Relaxed surfaces of Al2O (Fm-3m)

Miller indices refer to the conventional cell with roughly a = 5.7 Å. A slab's termination, or an adsorbate's site, needn't be the most stable one. Unless it was free, the lattice is the bulk crystal's, which may come from another functional.

A (100) slab (16 Al and 8 O atoms), relaxed in r2SCAN with the first 10 atoms held:
24
Lattice="5.6721 0 0 0 5.6721 0 0 0 25.2641" pbc="T T F"
Al 1.418 1.418 11.214
Al 4.254 1.418 11.214
Al 1.418 4.254 11.214
Al 4.254 4.254 11.214
O 0 0 12.632
O 2.836 2.836 12.632
Al 1.418 1.418 14.05
Al 4.254 1.418 14.05
Al 1.418 4.254 14.05
Al 4.254 4.254 14.05
O 0 0 8.161
O 2.836 0 8.164
O 0 2.836 8.164
Al 1.42 1.42 8.575
Al 4.252 1.42 8.575
Al 1.42 4.252 8.575
Al 4.252 4.252 8.575
Al 1.416 1.416 16.689
Al 4.256 1.416 16.689
Al 1.416 4.256 16.689
Al 4.256 4.256 16.689
O 2.836 0 17.1
O 0 2.836 17.1
O 2.836 2.836 17.103

A (100) slab (8 Al and 4 O atoms), relaxed in r2SCAN with the first 6 atoms held:
12
Lattice="4.0108 0 0 0 4.0108 0 0 0 23.8461" pbc="T T F"
Al 2.005 0 9.796
Al 0 2.005 9.796
O 0 0 11.214
Al 2.005 0 12.632
Al 0 2.005 12.632
O 2.005 2.005 14.05
O 2.005 2.005 6.748
Al 2.005 0 7.18
Al 0 2.005 7.18
O 0 0 15.206
Al 2.005 0 15.469
Al 0 2.005 15.469

A (110) slab (12 Al and 6 O atoms, net moment 0.4 μB), relaxed in r2SCAN with the first 6 atoms held:
18
Lattice="4.0108 0 0 0 5.6721 0 0 0 23.9469" pbc="T T F"
O 0 0 10.971
Al 2.005 1.418 10.971
Al 2.005 4.254 10.971
Al 0 1.418 12.976
O 2.005 2.836 12.976
Al 0 4.254 12.976
Al 2.005 1.447 6.038
Al 2.005 4.225 6.038
O 2.005 2.836 7.096
O 0 0 8.166
Al 0 1.438 9.196
Al 0 4.235 9.196
Al 2.005 1.399 14.75
Al 2.005 4.274 14.75
O 2.005 2.836 15.781
O 0 0 16.851
Al 0 1.389 17.909
Al 0 4.283 17.909
